Relaxed crystal structures

ScReGe2 (Pbam), relaxed in r2SCAN:
{"group": "Pbam", "cell": {"a": 9.418, "b": 10.165, "c": 8.319}, "sites": [["Sc", "4g", 0.1655, 0.1777, 0], ["Sc", "8i", 0.1706, 0.4519, 0.244], ["Re", "4e", 0, 0, 0.2435], ["Re", "8i", 0.0779, 0.7486, 0.2497], ["Ge", "4g", 0.0414, 0.6179, 0], ["Ge", "4g", 0.1412, 0.9015, 0], ["Ge", "4h", 0.034, 0.6197, 0.5], ["Ge", "4h", 0.1345, 0.9126, 0.5], ["Ge", "8i", 0.174, 0.1804, 0.3473]]}

ScRhGe2 (Pbam), relaxed in r2SCAN:
{"group": "Pbam", "cell": {"a": 9.302, "b": 10.407, "c": 8.13}, "sites": [["Sc", "4g", 0.1637, 0.1789, 0], ["Sc", "8i", 0.1757, 0.4509, 0.233], ["Rh", "4e", 0, 0, 0.2483], ["Rh", "8i", 0.0896, 0.7387, 0.258], ["Ge", "4g", 0.0385, 0.6178, 0], ["Ge", "4g", 0.1306, 0.8954, 0], ["Ge", "4h", 0.0101, 0.6195, 0.5], ["Ge", "4h", 0.1362, 0.9025, 0.5], ["Ge", "8i", 0.161, 0.1787, 0.3477]]}

LiPdGe2 (Pbam), relaxed in r2SCAN:
{"group": "Pbam", "cell": {"a": 8.927, "b": 10.405, "c": 8.254}, "sites": [["Li", "4g", 0.1813, 0.1565, 0], ["Li", "8i", 0.1718, 0.4655, 0.2386], ["Pd", "4e", 0, 0, 0.2334], ["Pd", "8i", 0.0699, 0.7331, 0.2499], ["Ge", "4g", -0.0169, 0.6196, 0], ["Ge", "4g", 0.143, 0.8756, 0], ["Ge", "4h", -0.0349, 0.6237, 0.5], ["Ge", "4h", 0.1509, 0.9005, 0.5], ["Ge", "8i", 0.1772, 0.1693, 0.3471]]}

Cu3Ge (Cmmm), relaxed in r2SCAN:
{"group": "Cmmm", "cell": {"a": 4.206, "b": 29.151, "c": 5.127}, "sites": [["Cu", "4i", 0, 0.3793, 0], ["Cu", "4j", 0, 0.2239, 0.5], ["Cu", "4k", 0, 0, 0.2707], ["Cu", "8n", 0, 0.1451, 0.2555], ["Cu", "8n", 0, 0.3017, 0.2531], ["Cu", "8n", 0, 0.4558, 0.2573], ["Ge", "4i", 0, 0.069, 0], ["Ge", "4i", 0, 0.2194, 0], ["Ge", "4j", 0, 0.3799, 0.5]]}

LiNiGe2 (Pbam), relaxed in r2SCAN:
{"group": "Pbam", "cell": {"a": 8.726, "b": 9.882, "c": 7.894}, "sites": [["Li", "4g", 0.1854, 0.168, 0], ["Li", "8i", 0.1757, 0.4533, 0.2345], ["Ni", "4e", 0, 0, 0.2442], ["Ni", "8i", 0.0708, 0.7434, 0.2491], ["Ge", "4g", 0.0067, 0.6257, 0], ["Ge", "4g", 0.1231, 0.8893, 0], ["Ge", "4h", -0.0147, 0.6326, 0.5], ["Ge", "4h", 0.1386, 0.9076, 0.5], ["Ge", "8i", 0.1796, 0.1733, 0.3357]]}

MgNiGe2 (Pbam), relaxed in r2SCAN:
{"group": "Pbam", "cell": {"a": 9.516, "b": 9.647, "c": 8.112}, "sites": [["Mg", "4g", 0.184, 0.1929, 0], ["Mg", "8i", 0.1828, 0.4707, 0.2213], ["Ni", "4e", 0, 0, 0.2584], ["Ni", "8i", 0.1241, 0.754, 0.2626], ["Ge", "4g", 0.0368, 0.6405, 0], ["Ge", "4g", 0.1087, 0.9084, 0], ["Ge", "4h", 0.0762, 0.6154, 0.5], ["Ge", "4h", 0.1408, 0.9294, 0.5], ["Ge", "8i", 0.1308, 0.2017, 0.3438]]}

MgCoGe2 (Pbam), no spin, relaxed in r2SCAN:
{"group": "Pbam", "cell": {"a": 9.09, "b": 9.924, "c": 7.942}, "sites": [["Mg", "4g", 0.1738, 0.1784, 0], ["Mg", "8i", 0.1789, 0.4523, 0.2433], ["Co", "4e", 0, 0, 0.2469], ["Co", "8i", 0.0853, 0.7377, 0.2483], ["Ge", "4g", 0.0331, 0.6217, 0], ["Ge", "4g", 0.1194, 0.8967, 0], ["Ge", "4h", 0.0367, 0.6244, 0.5], ["Ge", "4h", 0.12, 0.9056, 0.5], ["Ge", "8i", 0.1609, 0.1812, 0.3406]]}

LiPdGaGe (Pbam), relaxed in r2SCAN:
{"group": "Pbam", "cell": {"a": 8.729, "b": 10.425, "c": 8.349}, "sites": [["Li", "4g", 0.1873, 0.1587, 0], ["Li", "8i", 0.1709, 0.4638, 0.2478], ["Pd", "4e", 0, 0, 0.239], ["Pd", "8i", 0.0691, 0.734, 0.2419], ["Ge", "4g", -0.0249, 0.6168, 0], ["Ga", "4g", 0.1375, 0.8851, 0], ["Ga", "4h", -0.005, 0.6227, 0.5], ["Ga", "4h", 0.1355, 0.8944, 0.5], ["Ge", "8i", 0.1764, 0.175, 0.3487]]}

Li3Pd3InGe5 (Pbam), relaxed in r2SCAN:
{"group": "Pbam", "cell": {"a": 8.939, "b": 10.487, "c": 8.367}, "sites": [["Li", "4g", 0.1795, 0.1554, 0], ["Li", "8i", 0.1638, 0.4704, 0.2371], ["Pd", "4e", 0, 0, 0.2136], ["Pd", "8i", 0.0728, 0.7308, 0.247], ["Ge", "4g", -0.0173, 0.6189, 0], ["Ge", "4g", 0.1481, 0.8696, 0], ["Ge", "4h", -0.0261, 0.6249, 0.5], ["In", "4h", 0.1479, 0.8999, 0.5], ["Ge", "8i", 0.172, 0.1686, 0.3455]]}

Li3Pd3InGa2Ge3 (Pbam), relaxed in r2SCAN:
{"group": "Pbam", "cell": {"a": 8.834, "b": 10.515, "c": 8.399}, "sites": [["Li", "4g", 0.1798, 0.1579, 0], ["Li", "8i", 0.162, 0.4724, 0.2405], ["Pd", "4e", 0, 0, 0.2203], ["Pd", "8i", 0.0746, 0.7315, 0.2415], ["Ge", "4g", -0.0208, 0.6173, 0], ["Ga", "4g", 0.1467, 0.8784, 0], ["Ga", "4h", -0.0037, 0.6223, 0.5], ["In", "4h", 0.1485, 0.8997, 0.5], ["Ge", "8i", 0.169, 0.1745, 0.3447]]}

Pd3Ge (Pbam), relaxed in r2SCAN:
{"group": "Pbam", "cell": {"a": 4.9, "b": 20.111, "c": 7.558}, "sites": [["Pd", "4e", 0, 0, 0.1928], ["Pd", "8i", 0.4691, 0.0715, 0.1959], ["Pd", "8i", 0.9684, 0.1392, 0.3122], ["Pd", "8i", 0.4739, 0.2135, 0.3089], ["Ge", "4g", 0.8732, 0.089, 0], ["Ge", "4g", 0.3499, 0.1679, 0], ["Pd", "4g", 0.8647, 0.2108, 0], ["Ge", "4h", 0.3847, 0.1154, 0.5], ["Pd", "4h", 0.7457, 0.0283, 0.5]]}

Li3Pd3InGaGe4 (Pbam), relaxed in r2SCAN:
{"group": "Pbam", "cell": {"a": 8.853, "b": 10.453, "c": 8.426}, "sites": [["Li", "4g", 0.1782, 0.1552, 0], ["Li", "8i", 0.1625, 0.4715, 0.241], ["Pd", "4e", 0, 0, 0.2161], ["Pd", "8i", 0.0756, 0.7337, 0.2409], ["Ge", "4g", -0.0193, 0.6181, 0], ["Ge", "4g", 0.1534, 0.8752, 0], ["Ga", "4h", -0.0032, 0.6232, 0.5], ["In", "4h", 0.1483, 0.9006, 0.5], ["Ge", "8i", 0.1693, 0.1744, 0.3459]]}
